Relaxed structures from a DFT study of interstitial Cu at the Σ5 (210)[001] symmetric tilt grain boundary in diamond-cubic Si

They can include metastable forms and reference structures, such as a clean host or a free molecule. Learned potentials proposed many of the starting structures, and made any amorphous part.

A periodic cell (CuSi144, charge +1), relaxed in r2SCAN:
145
Lattice="8.1664 6.0868 0 -8.1664 6.0868 0 0 0 29.2771" pbc="T T T"
Si 4.526 4.257 0.748
Si -0.918 4.256 0.754
Si 1.804 10.342 0.752
Si -7.696 6.14 1.096
Si -2.252 6.139 1.099
Si 3.193 6.141 1.098
Si 1.744 1.854 1.849
Si -0.978 7.94 1.852
Si 4.466 7.94 1.853
Si 0.374 3.617 2.572
Si -2.349 9.705 2.565
Si 3.095 9.704 2.571
Si -3.672 5.488 2.94
Si 1.773 5.49 2.939
Si 7.215 5.49 2.935
Si -5.026 7.294 3.63
Si 0.419 7.294 3.633
Si 5.864 7.294 3.634
Si -3.713 9.117 4.345
Si -0.989 3.027 4.354
Si 1.732 9.114 4.353
Si -2.344 4.891 4.818
Si 3.102 4.894 4.816
Si 0.376 10.978 4.811
Si -6.412 6.689 5.449
Si -0.963 6.688 5.456
Si 4.484 6.689 5.459
Si 0.406 2.413 6.136
Si -2.315 8.504 6.121
Si 3.127 8.498 6.133
Si 1.75 4.282 6.65
Si -0.973 10.37 6.648
Si -3.693 4.276 6.654
Si -5.066 6.08 7.285
Si 0.384 6.085 7.296
Si 5.829 6.085 7.303
Si -3.712 7.896 7.915
Si 1.754 7.886 7.946
Si -0.966 1.799 7.952
Si -2.317 3.665 8.468
Si 3.124 3.675 8.463
Si 0.408 9.754 8.454
Si -6.409 5.482 9.126
Si -0.955 5.471 9.14
Si 4.484 5.48 9.144
Si -2.325 7.298 9.714
Si 0.385 1.19 9.795
Si 3.096 7.268 9.787
Si 1.739 3.058 10.249
Si -0.99 9.158 10.236
Si -3.682 3.017 10.262
Si -5.013 4.833 10.92
Si 0.419 4.872 10.975
Si 5.861 4.881 10.975
Si -3.559 6.691 11.63
Si 1.783 6.665 11.672
Si 7.216 6.684 11.672
Si 3.108 2.521 12.046
Si 0.335 8.503 12.019
Si -2.35 2.458 12.068
Cu -5.563 6.295 12.712
Si -0.975 4.227 12.761
Si 4.503 4.248 12.79
Si 1.695 10.237 12.79
Si -2.228 6.028 13.538
Si 3.184 6.023 13.533
Si -7.769 6.015 13.561
Si 1.789 1.964 13.941
Si -0.907 7.916 13.886
Si 4.52 7.904 13.88
Si -2.702 9.309 14.65
Si -0.078 3.241 14.675
Si 2.715 9.277 14.658
Si -1.844 1.82 15.418
Si 0.904 7.905 15.412
Si -4.521 7.953 15.425
Si -3.211 6.04 15.747
Si 2.242 6.025 15.753
Si 7.695 6.054 15.799
Si -4.487 4.24 16.508
Si 0.962 4.235 16.521
Si -1.744 10.324 16.522
Si -3.121 2.472 17.239
Si 2.341 2.478 17.247
Si -0.38 8.553 17.233
Si -7.215 6.694 17.627
Si -1.789 6.687 17.598
Si 3.653 6.681 17.603
Si -5.873 4.877 18.302
Si -0.438 4.882 18.301
Si 5.018 4.885 18.3
Si -1.751 3.06 19.018
Si 3.705 3.067 19.026
Si 0.978 9.143 19.018
Si -0.393 1.201 19.492
Si -3.113 7.282 19.481
Si 2.331 7.279 19.484
Si -4.491 5.485 20.125
Si 0.948 5.486 20.124
Si 6.398 5.486 20.126
Si -3.14 3.673 20.802
Si 2.304 3.677 20.803
Si -0.416 9.759 20.799
Si 0.962 1.809 21.324
Si -1.762 7.893 21.317
Si 3.683 7.892 21.319
Si -5.839 6.089 21.964
Si -0.396 6.089 21.965
Si 5.051 6.09 21.966
Si -1.762 4.285 22.611
Si 3.683 4.287 22.612
Si 0.961 10.371 22.609
Si -0.417 2.419 23.133
Si -3.14 8.505 23.127
Si 2.305 8.504 23.129
Si -4.492 6.692 23.804
Si 0.952 6.692 23.805
Si 6.397 6.693 23.806
Si -3.113 4.896 24.446
Si 2.332 4.897 24.447
Si -0.389 10.982 24.444
Si 0.979 3.032 24.912
Si -1.744 9.117 24.907
Si 3.7 9.117 24.909
Si -5.875 7.296 25.627
Si -0.431 7.297 25.627
Si 5.014 7.297 25.628
Si -7.227 5.491 26.321
Si -1.784 5.492 26.323
Si 3.661 5.492 26.324
Si -0.385 3.62 26.693
Si -3.107 9.706 26.69
Si 2.338 9.706 26.692
Si -1.756 1.855 27.409
Si -4.477 7.941 27.408
Si 0.966 7.942 27.408
Si -3.205 6.141 28.163
Si 2.239 6.142 28.163
Si 7.684 6.141 28.16
Si -4.537 4.256 28.512
Si 0.906 4.258 28.512
Si -1.815 10.344 28.509
Si -2.727 2.876 29.271
Si 2.716 2.877 29.267
Si -0.006 8.963 29.269

A periodic cell (CuSi144, charge +1), relaxed in r2SCAN:
145
Lattice="8.1664 6.0868 0 -8.1664 6.0868 0 0 0 29.2771" pbc="T T T"
Si -0.902 4.248 0.738
Si 4.542 4.248 0.739
Si 1.819 10.336 0.734
Si -7.68 6.133 1.085
Si -2.235 6.133 1.083
Si 3.209 6.132 1.086
Si 1.76 1.846 1.84
Si -0.962 7.933 1.836
Si 4.482 7.933 1.838
Si 0.389 3.61 2.557
Si -2.332 9.697 2.558
Si 3.111 9.698 2.551
Si -3.657 5.482 2.921
Si 1.788 5.481 2.926
Si 7.233 5.482 2.925
Si -5.009 7.286 3.621
Si 0.434 7.287 3.616
Si 5.879 7.286 3.619
Si -0.974 3.019 4.339
Si -3.695 9.106 4.34
Si 1.747 9.109 4.331
Si -2.33 4.884 4.798
Si 3.116 4.883 4.804
Si 0.395 10.973 4.802
Si -6.389 6.681 5.445
Si -0.951 6.682 5.435
Si 4.497 6.68 5.442
Si 0.421 2.404 6.12
Si -2.301 8.493 6.122
Si 3.145 8.497 6.107
Si -3.679 4.276 6.635
Si 1.767 4.269 6.64
Si -0.956 10.361 6.636
Si -5.044 6.077 7.289
Si 0.394 6.073 7.271
Si 5.844 6.077 7.283
Si -0.952 1.791 7.932
Si -3.672 7.878 7.938
Si 1.748 7.888 7.901
Si -2.298 3.659 8.44
Si 0.418 9.754 8.449
Si 3.143 3.657 8.454
Si -6.389 5.472 9.13
Si -0.949 5.474 9.113
Si 4.505 5.463 9.126
Si 3.135 7.29 9.7
Si 0.39 1.173 9.773
Si -2.322 7.269 9.781
Si 1.778 3.01 10.248
Si -3.695 3.063 10.222
Si -0.968 9.136 10.235
Si 0.447 4.826 10.907
Si -5.012 4.873 10.961
Si 5.879 4.864 10.961
Si 1.901 6.683 11.616
Si -3.657 6.676 11.658
Si 7.243 6.657 11.658
Si -2.371 2.408 12.005
Si 0.402 8.6 12.032
Si 3.111 2.45 12.053
Si 4.486 4.219 12.747
Cu -0.099 6.286 12.703
Si -1.011 4.142 12.776
Si 1.797 10.327 12.776
Si -7.689 6.015 13.519
Si -2.308 6.008 13.546
Si 3.233 6.02 13.524
Si 1.814 1.81 13.867
Si 4.553 7.908 13.872
Si -0.918 8.043 13.927
Si 0.009 3.182 14.644
Si 2.758 9.301 14.635
Si -2.784 9.32 14.662
Si -1.802 1.81 15.399
Si -4.55 7.899 15.404
Si 0.939 7.945 15.411
Si 2.249 6.032 15.733
Si 7.703 6.017 15.739
Si -3.177 6.046 15.784
Si -4.45 4.229 16.507
Si 0.973 4.232 16.494
Si -1.744 10.314 16.508
Si -3.086 2.458 17.219
Si 2.34 2.464 17.225
Si -0.365 8.556 17.233
Si -7.219 6.673 17.59
Si -1.755 6.685 17.613
Si 3.671 6.679 17.584
Si -5.854 4.877 18.286
Si -0.412 4.869 18.288
Si 5.023 4.874 18.287
Si -1.728 3.048 19.005
Si 3.71 3.052 19.004
Si 0.999 9.146 19.012
Si -0.375 1.184 19.471
Si -3.098 7.279 19.478
Si 2.347 7.274 19.467
Si -4.474 5.478 20.112
Si 0.969 5.477 20.11
Si 6.409 5.477 20.111
Si -3.122 3.664 20.785
Si 2.321 3.665 20.788
Si -0.401 9.755 20.789
Si 0.977 1.797 21.305
Si -1.744 7.888 21.31
Si 3.699 7.885 21.303
Si -5.821 6.081 21.952
Si -0.378 6.081 21.95
Si 5.065 6.081 21.952
Si -1.744 4.276 22.595
Si 3.699 4.277 22.597
Si 0.977 10.366 22.598
Si -0.401 2.409 23.115
Si -3.123 8.498 23.118
Si 2.321 8.497 23.113
Si -4.475 6.684 23.792
Si 0.969 6.684 23.79
Si 6.412 6.684 23.791
Si -3.095 4.887 24.43
Si 2.348 4.888 24.432
Si -0.374 10.975 24.433
Si 0.994 3.022 24.895
Si -1.727 9.111 24.898
Si 3.716 9.109 24.893
Si -5.858 7.289 25.614
Si -0.414 7.288 25.613
Si 5.029 7.289 25.613
Si -7.211 5.484 26.31
Si -1.766 5.483 26.308
Si 3.677 5.484 26.309
Si -0.368 3.611 26.678
Si -3.091 9.699 26.679
Si 2.354 9.698 26.677
Si -1.74 1.847 27.394
Si -4.462 7.934 27.395
Si 0.983 7.933 27.394
Si -3.188 6.133 28.147
Si 2.256 6.133 28.149
Si 7.7 6.134 28.149
Si -4.521 4.249 28.495
Si 0.923 4.248 28.498
Si -1.8 10.337 28.498
Si -2.712 2.868 29.255
Si 2.733 2.868 29.257
Si 0.01 8.956 29.253

A periodic cell (CuSi144, charge +1), relaxed in r2SCAN:
145
Lattice="8.1664 6.0868 0 -8.1664 6.0868 0 0 0 29.2771" pbc="T T T"
Si -2.721 2.876 -0.001
Si 2.724 2.876 0
Si 0.001 8.962 0.001
Si -0.91 4.256 0.757
Si 4.534 4.256 0.759
Si 1.812 10.342 0.759
Si -7.688 6.14 1.107
Si -2.244 6.14 1.109
Si 3.2 6.14 1.107
Si 1.752 1.853 1.861
Si -0.97 7.94 1.862
Si 4.474 7.941 1.861
Si 0.38 3.618 2.577
Si -2.342 9.705 2.579
Si 3.102 9.705 2.579
Si -3.665 5.489 2.95
Si 1.779 5.49 2.948
Si 7.223 5.49 2.948
Si -5.017 7.295 3.643
Si 0.426 7.295 3.645
Si 5.871 7.295 3.642
Si -0.982 3.03 4.36
Si -3.704 9.116 4.362
Si 1.74 9.116 4.363
Si -2.336 4.893 4.829
Si 3.108 4.894 4.825
Si 0.386 10.981 4.826
Si -6.4 6.69 5.465
Si -0.956 6.69 5.469
Si 4.488 6.691 5.465
Si 0.414 2.417 6.139
Si -2.309 8.503 6.143
Si 3.135 8.503 6.143
Si -3.687 4.282 6.666
Si 1.757 4.284 6.661
Si -0.965 10.37 6.662
Si -5.053 6.088 7.307
Si 0.39 6.087 7.311
Si 5.834 6.088 7.306
Si -0.964 1.806 7.947
Si -3.687 7.892 7.953
Si 1.758 7.892 7.954
Si -2.307 3.67 8.477
Si 3.135 3.673 8.471
Si 0.414 9.759 8.472
Si -6.398 5.484 9.147
Si 4.487 5.486 9.146
Si -0.955 5.483 9.153
Si 0.391 1.199 9.78
Si -2.335 7.282 9.789
Si 3.108 7.282 9.792
Si -3.699 3.056 10.261
Si 1.743 3.062 10.254
Si -0.98 9.146 10.253
Si -5.009 4.882 10.967
Si 0.425 4.877 10.98
Si 5.871 4.88 10.966
Si 7.216 6.694 11.648
Si -3.66 6.687 11.67
Si 1.776 6.685 11.669
Si 3.11 2.475 12.035
Si 0.376 8.556 12.04
Si -2.345 2.474 12.056
Si 1.765 10.31 12.745
Si -0.968 4.236 12.772
Si 4.479 4.241 12.753
Si -7.656 6.055 13.447
Si -2.242 6.043 13.517
Si 3.192 6.029 13.511
Si 1.828 1.847 13.863
Si -0.907 7.928 13.87
Si 4.524 7.91 13.874
Si 0.019 3.216 14.632
Si -2.725 9.31 14.619
Si 2.716 9.299 14.624
Si -1.798 1.835 15.369
Si -4.528 7.928 15.393
Si 0.913 7.919 15.392
Si 2.25 6.032 15.728
Si 7.77 5.984 15.671
Si -3.183 6.052 15.734
Si 0.972 4.241 16.5
Si -4.504 4.282 16.467
Si -1.73 10.302 16.487
Si -3.134 2.528 17.206
Si 2.344 2.48 17.21
Si -0.363 8.543 17.225
Si -7.202 6.676 17.58
Si -1.778 6.683 17.592
Si 3.65 6.691 17.586
Cu 6.47 6.683 17.559
Si 4.999 4.847 18.294
Si -5.865 4.87 18.3
Si -0.417 4.884 18.285
Si 3.687 3.024 19.02
Si -1.748 3.077 19.016
Si 0.986 9.139 19.011
Si -0.363 1.213 19.521
Si -3.092 7.272 19.479
Si 2.345 7.28 19.486
Si -4.484 5.485 20.12
Si 0.955 5.486 20.119
Si 6.4 5.48 20.136
Si -3.138 3.672 20.808
Si 2.32 3.688 20.802
Si -0.4 9.754 20.795
Si -1.754 7.894 21.32
Si 3.685 7.894 21.325
Si 0.997 1.817 21.354
Si -5.821 6.079 21.97
Si -0.384 6.091 21.965
Si 5.052 6.096 21.974
Si -1.754 4.29 22.612
Si 3.694 4.285 22.619
Si 0.964 10.372 22.613
Si -0.414 2.422 23.14
Si -3.128 8.504 23.133
Si 2.309 8.505 23.136
Si -4.481 6.693 23.812
Si 0.958 6.692 23.81
Si 6.405 6.691 23.812
Si -3.103 4.895 24.452
Si 2.34 4.898 24.452
Si -0.382 10.982 24.452
Si 0.989 3.032 24.917
Si -1.736 9.117 24.916
Si 3.707 9.118 24.915
Si -5.866 7.295 25.634
Si -0.423 7.296 25.635
Si 5.021 7.298 25.634
Si -7.22 5.491 26.329
Si -1.776 5.492 26.33
Si 3.669 5.492 26.33
Si -0.378 3.62 26.699
Si -3.099 9.706 26.699
Si 2.345 9.707 26.699
Si -1.748 1.854 27.416
Si -4.47 7.942 27.416
Si 0.974 7.942 27.417
Si -3.197 6.141 28.172
Si 2.248 6.142 28.171
Si 7.692 6.141 28.171
Si -4.53 4.257 28.518
Si 0.915 4.257 28.517
Si -1.808 10.343 28.518

A periodic cell (CuSi144, charge +1), relaxed in r2SCAN:
145
Lattice="8.1664 6.0868 0 -8.1664 6.0868 0 0 0 29.2771" pbc="T T T"
Si -0.978 4.401 0.698
Si 4.466 4.401 0.698
Si 1.745 10.487 0.698
Si -7.757 6.284 1.044
Si -2.312 6.284 1.047
Si 3.133 6.285 1.046
Si 1.682 1.998 1.796
Si -1.038 8.085 1.8
Si 4.406 8.085 1.8
Si 0.312 3.762 2.517
Si -2.411 9.848 2.517
Si 3.035 9.849 2.518
Si -3.733 5.634 2.888
Si 1.711 5.634 2.886
Si 7.154 5.634 2.884
Si -5.09 7.439 3.577
Si 0.358 7.439 3.582
Si 5.801 7.438 3.582
Si -1.051 3.172 4.3
Si -3.777 9.259 4.297
Si 1.672 9.26 4.301
Si -2.404 5.037 4.766
Si 3.037 5.037 4.765
Si 0.313 11.122 4.763
Si -6.476 6.836 5.398
Si -1.024 6.835 5.407
Si 4.418 6.833 5.405
Si 0.34 2.561 6.084
Si -2.386 8.642 6.079
Si 3.067 8.646 6.082
Si -3.755 4.425 6.603
Si 1.688 4.425 6.602
Si -1.045 10.511 6.594
Si -5.122 6.233 7.232
Si 0.324 6.23 7.247
Si 5.759 6.229 7.249
Si -1.041 1.948 7.894
Si -3.761 8.036 7.894
Si 1.694 8.031 7.894
Si -2.371 3.827 8.415
Si 3.061 3.816 8.416
Si 0.321 9.879 8.402
Si -6.515 5.625 9.034
Si -1.017 5.632 9.093
Si 4.419 5.626 9.094
Si 0.31 1.343 9.731
Si -2.41 7.416 9.727
Si 3.038 7.423 9.739
Si -3.763 3.199 10.2
Si 1.674 3.201 10.201
Si -1.056 9.276 10.201
Si 0.362 5.025 10.917
Si 5.789 5.002 10.92
Si -5.137 5.069 10.861
Si -3.751 6.842 11.606
Si 1.719 6.826 11.62
Si 7.185 6.768 11.613
Si -2.339 2.57 11.966
Si 3.022 2.625 11.997
Si 0.293 8.672 11.991
Cu -4.163 3.951 12.726
Si -1.016 4.372 12.713
Si 4.41 4.375 12.72
Si 1.618 10.472 12.711
Si -2.356 6.141 13.47
Si -7.758 6.203 13.503
Si 3.117 6.168 13.471
Si 1.751 1.991 13.826
Si -1.005 8.041 13.814
Si 4.51 8.003 13.866
Si -0.054 3.373 14.592
Si -2.795 9.439 14.588
Si 2.632 9.435 14.634
Si 0.816 8.019 15.336
Si -1.848 1.997 15.377
Si -4.602 8.065 15.352
Si -3.272 6.179 15.709
Si 2.194 6.172 15.702
Si 7.627 6.18 15.715
Si -1.819 10.463 16.449
Si -4.539 4.381 16.478
Si 0.912 4.381 16.463
Si -3.162 2.618 17.186
Si 2.281 2.613 17.178
Si -0.441 8.705 17.167
Si -1.841 6.83 17.544
Si 3.607 6.83 17.547
Si 0.881 0.745 17.555
Si -0.486 5.027 18.244
Si 4.958 5.022 18.239
Si -5.937 5.025 18.255
Si -1.799 3.208 18.969
Si 3.642 3.204 18.962
Si 0.918 9.286 18.958
Si -0.448 1.341 19.431
Si -3.169 7.428 19.426
Si 2.277 7.426 19.426
Si -4.548 5.631 20.071
Si 0.896 5.63 20.068
Si 6.338 5.629 20.065
Si -3.195 3.819 20.748
Si 2.248 3.817 20.744
Si -0.475 9.902 20.741
Si 0.904 1.951 21.266
Si -1.819 8.036 21.264
Si 3.627 8.037 21.263
Si -5.895 6.234 21.911
Si -0.45 6.234 21.909
Si 4.993 6.232 21.907
Si -1.817 4.431 22.557
Si 3.626 4.429 22.554
Si 0.904 10.515 22.551
Si -0.474 2.563 23.075
Si -3.197 8.649 23.073
Si 2.248 8.649 23.073
Si 6.339 6.836 23.748
Si -4.549 6.837 23.751
Si 0.895 6.837 23.75
Si -3.169 5.04 24.392
Si 2.275 5.04 24.39
Si -0.447 11.126 24.387
Si 0.921 3.175 24.855
Si -1.801 9.262 24.854
Si 3.643 9.262 24.854
Si -5.933 7.441 25.573
Si -0.488 7.441 25.573
Si 4.956 7.44 25.572
Si -7.286 5.635 26.266
Si -1.841 5.636 26.269
Si 3.603 5.636 26.268
Si -0.443 3.764 26.638
Si 5.002 3.763 26.637
Si 2.28 9.851 26.637
Si -1.814 1.999 27.354
Si -4.536 8.086 27.355
Si 0.908 8.086 27.355
Si -3.263 6.286 28.11
Si 2.181 6.286 28.108
Si 7.625 6.284 28.107
Si -4.596 4.401 28.458
Si 0.847 4.402 28.458
Si -1.875 10.487 28.457
Si -2.787 3.02 29.216
Si 2.657 3.021 29.215
Si -0.065 9.107 29.216

A periodic cell (CuSi144, charge +1), relaxed in r2SCAN:
145
Lattice="8.1664 6.0868 0 -8.1664 6.0868 0 0 0 29.2771" pbc="T T T"
Si -0.684 4.364 0.563
Si 4.761 4.365 0.562
Si 2.039 10.452 0.561
Si -7.46 6.25 0.907
Si -2.016 6.25 0.906
Si 3.428 6.249 0.907
Si 1.981 1.962 1.663
Si -0.742 8.05 1.662
Si 4.699 8.05 1.662
Si -4.836 3.729 2.38
Si 0.612 3.728 2.38
Si -2.113 9.814 2.38
Si -3.434 5.599 2.748
Si 2.009 5.601 2.749
Si 7.453 5.599 2.748
Si -4.786 7.405 3.443
Si 0.653 7.404 3.445
Si 6.098 7.402 3.442
Si -0.761 3.141 4.159
Si -3.472 9.225 4.165
Si 1.965 9.226 4.161
Si -2.109 5.009 4.63
Si 3.339 5.002 4.624
Si 0.611 11.09 4.628
Si -6.161 6.789 5.267
Si -0.725 6.802 5.272
Si 4.71 6.806 5.264
Si 0.667 2.533 5.914
Si -2.081 8.613 5.949
Si 3.358 8.614 5.942
Si -3.465 4.392 6.46
Si 1.99 4.404 6.465
Si -0.727 10.473 6.472
Si -4.827 6.195 7.12
Si 0.614 6.198 7.118
Si 6.056 6.188 7.102
Si -0.717 1.929 7.723
Si -3.445 7.987 7.764
Si 1.99 8 7.754
Si 3.334 3.733 8.277
Si -2.086 3.801 8.277
Si 0.642 9.861 8.286
Si 4.683 5.547 8.949
Si -6.171 5.582 8.96
Si -0.718 5.599 8.971
Si 0.625 1.294 9.628
Si -2.108 7.389 9.613
Si 3.321 7.389 9.607
Cu 6.135 7.359 9.683
Si -3.501 3.208 10.078
Si 1.965 3.171 10.092
Si -0.741 9.249 10.07
Si -4.812 5.023 10.82
Si 0.657 4.997 10.797
Si 6.106 4.972 10.815
Si -3.42 6.799 11.502
Si 2.016 6.795 11.504
Si -0.656 0.681 11.573
Si -2.104 2.584 11.89
Si 3.334 2.574 11.869
Si 0.606 8.662 11.868
Si 4.697 4.344 12.596
Si -0.723 4.353 12.589
Si 1.987 10.411 12.6
Si -7.411 6.125 13.415
Si -2.015 6.14 13.351
Si 3.421 6.138 13.352
Si 2.055 1.951 13.701
Si -0.677 8.024 13.692
Si 4.765 8.011 13.698
Si 0.236 3.321 14.454
Si -2.482 9.411 14.453
Si 2.962 9.398 14.463
Si -1.575 1.942 15.214
Si -4.291 8.034 15.221
Si 1.143 8.026 15.216
Si -2.964 6.144 15.566
Si 2.475 6.143 15.57
Si 7.92 6.146 15.598
Si -4.24 4.345 16.322
Si 1.201 4.342 16.322
Si -1.521 10.427 16.326
Si -2.867 2.579 17.036
Si 2.578 2.581 17.04
Si -0.145 8.664 17.038
Si -6.984 6.797 17.425
Si -1.546 6.793 17.41
Si 3.899 6.794 17.409
Si -5.635 4.986 18.108
Si -0.194 4.988 18.105
Si 5.249 4.989 18.107
Si -1.508 3.167 18.823
Si 3.936 3.169 18.827
Si 1.214 9.254 18.824
Si -0.153 1.305 19.296
Si -2.876 7.39 19.288
Si 2.569 7.39 19.288
Si -4.254 5.593 19.93
Si 1.189 5.593 19.929
Si 6.633 5.593 19.93
Si -2.902 3.78 20.605
Si 2.541 3.781 20.608
Si -0.181 9.867 20.606
Si 1.197 1.915 21.131
Si -1.526 8.001 21.125
Si 3.919 8 21.125
Si -5.602 6.196 21.771
Si -0.158 6.197 21.77
Si 5.286 6.197 21.771
Si -1.525 4.392 22.416
Si 3.918 4.393 22.417
Si 1.196 10.479 22.416
Si -0.182 2.526 22.939
Si -2.904 8.612 22.935
Si 2.54 8.612 22.935
Si -4.257 6.8 23.612
Si 1.187 6.8 23.611
Si 6.631 6.8 23.613
Si -2.877 5.003 24.252
Si 2.567 5.003 24.253
Si -0.155 11.089 24.252
Si 1.213 3.139 24.719
Si -1.51 9.225 24.717
Si 3.934 9.225 24.716
Si -5.64 7.404 25.435
Si -0.196 7.404 25.434
Si 5.248 7.404 25.435
Si -6.993 5.599 26.13
Si -1.548 5.599 26.13
Si 3.895 5.599 26.131
Si -0.15 3.727 26.502
Si -2.872 9.814 26.501
Si 2.572 9.814 26.5
Si -1.522 1.962 27.217
Si -4.244 8.049 27.217
Si 1.2 8.049 27.217
Si -2.97 6.249 27.97
Si 2.473 6.249 27.971
Si 7.918 6.249 27.971
Si -4.303 4.365 28.32
Si 1.141 4.364 28.322
Si -1.581 10.452 28.321
Si -2.493 2.985 29.079
Si 2.953 2.985 29.079
Si 0.23 9.072 29.078

A periodic cell (CuSi144, charge +1), relaxed in r2SCAN:
145
Lattice="8.1664 6.0868 0 -8.1664 6.0868 0 0 0 29.2771" pbc="T T T"
Si -2.705 2.849 0.008
Si 2.739 2.849 0.008
Si 0.017 8.936 0.009
Si -0.895 4.229 0.766
Si 4.549 4.229 0.769
Si 1.827 10.316 0.768
Si -7.672 6.114 1.116
Si -2.228 6.114 1.114
Si 3.216 6.114 1.116
Si 1.767 1.828 1.869
Si -0.954 7.914 1.871
Si 4.489 7.915 1.869
Si 0.396 3.593 2.586
Si -2.325 9.679 2.588
Si 3.119 9.68 2.587
Si -3.649 5.466 2.955
Si 1.796 5.464 2.958
Si 7.24 5.465 2.957
Si -5.001 7.271 3.65
Si 0.443 7.27 3.653
Si 5.886 7.27 3.651
Si -0.967 3.005 4.368
Si -3.687 9.091 4.372
Si 1.757 9.091 4.37
Si -2.32 4.871 4.833
Si 3.124 4.869 4.837
Si 0.403 10.956 4.835
Si -6.384 6.668 5.473
Si -0.938 6.665 5.477
Si 4.504 6.666 5.475
Si 0.428 2.393 6.148
Si -2.291 8.478 6.153
Si 3.152 8.48 6.152
Si -3.67 4.261 6.669
Si 1.774 4.257 6.674
Si -0.947 10.347 6.671
Si -5.035 6.067 7.312
Si 0.408 6.062 7.319
Si 5.851 6.063 7.316
Si -0.951 1.783 7.957
Si -3.666 7.867 7.965
Si 1.775 7.867 7.962
Si 3.153 3.644 8.484
Si -2.293 3.651 8.479
Si 0.43 9.734 8.482
Si -6.385 5.464 9.15
Si -0.933 5.456 9.163
Si 4.503 5.46 9.156
Si 0.404 1.174 9.789
Si -2.311 7.255 9.802
Si 3.126 7.258 9.798
Si -3.688 3.039 10.259
Si 1.765 3.029 10.271
Si -0.96 9.124 10.267
Si 5.876 4.849 10.983
Si -4.998 4.866 10.971
Si 0.452 4.851 10.987
Si 7.219 6.668 11.648
Si -3.631 6.655 11.689
Si 1.808 6.655 11.68
Si -2.328 2.458 12.045
Si 3.131 2.439 12.058
Si 0.392 8.508 12.052
Si 1.753 10.305 12.739
Si -0.927 4.191 12.777
Si 4.486 4.22 12.78
Si -7.74 5.994 13.515
Si -2.202 5.994 13.536
Si 3.21 6.025 13.538
Si 1.811 1.801 13.867
Si -0.883 7.892 13.884
Si 4.559 7.909 13.87
Cu -5.428 5.683 14.645
Si -2.698 9.262 14.621
Si 2.738 9.272 14.647
Si 0.008 3.176 14.672
Si -1.807 1.805 15.409
Si -4.501 7.887 15.427
Si 0.917 7.908 15.424
Si -3.116 5.994 15.78
Si 2.266 6.024 15.756
Si 7.677 5.993 15.758
Si 0.991 4.218 16.515
Si -1.763 10.276 16.517
Si -4.442 4.217 16.555
Si -3.082 2.42 17.242
Si 2.346 2.437 17.236
Si -0.362 8.543 17.249
Si -7.225 6.652 17.605
Si -1.742 6.666 17.647
Si 3.669 6.653 17.614
Si -0.399 4.846 18.311
Si 5.024 4.848 18.306
Si -5.858 4.863 18.323
Si -1.729 3.034 19.026
Si 3.712 3.026 19.023
Si 0.998 9.123 19.035
Si -0.379 1.164 19.492
Si -3.094 7.257 19.505
Si 2.35 7.255 19.496
Si -4.472 5.46 20.145
Si 0.974 5.456 20.139
Si 6.409 5.452 20.131
Si -3.12 3.643 20.812
Si 2.324 3.64 20.81
Si -0.397 9.734 20.815
Si 0.976 1.776 21.329
Si -1.739 7.866 21.337
Si 3.702 7.863 21.332
Si -5.821 6.062 21.982
Si -0.374 6.059 21.978
Si 5.069 6.058 21.975
Si -1.742 4.255 22.623
Si 3.703 4.253 22.62
Si 0.981 10.344 22.626
Si -0.399 2.388 23.141
Si -3.118 8.476 23.146
Si 2.325 8.476 23.143
Si -4.472 6.664 23.821
Si 0.973 6.663 23.819
Si 6.415 6.661 23.817
Si -3.092 4.866 24.459
Si 2.353 4.865 24.458
Si -0.369 10.954 24.462
Si 0.998 3.001 24.922
Si -1.722 9.089 24.926
Si 3.72 9.088 24.924
Si -5.854 7.268 25.644
Si -0.409 7.267 25.643
Si 5.034 7.267 25.642
Si -7.207 5.463 26.339
Si -1.762 5.462 26.337
Si 3.682 5.462 26.336
Si -0.363 3.59 26.706
Si -3.085 9.678 26.709
Si 2.359 9.678 26.708
Si -1.735 1.826 27.424
Si -4.456 7.913 27.425
Si 0.988 7.913 27.425
Si -3.182 6.113 28.178
Si 2.262 6.112 28.178
Si 7.706 6.113 28.18
Si -4.515 4.229 28.526
Si 0.929 4.228 28.525
Si -1.793 10.315 28.528
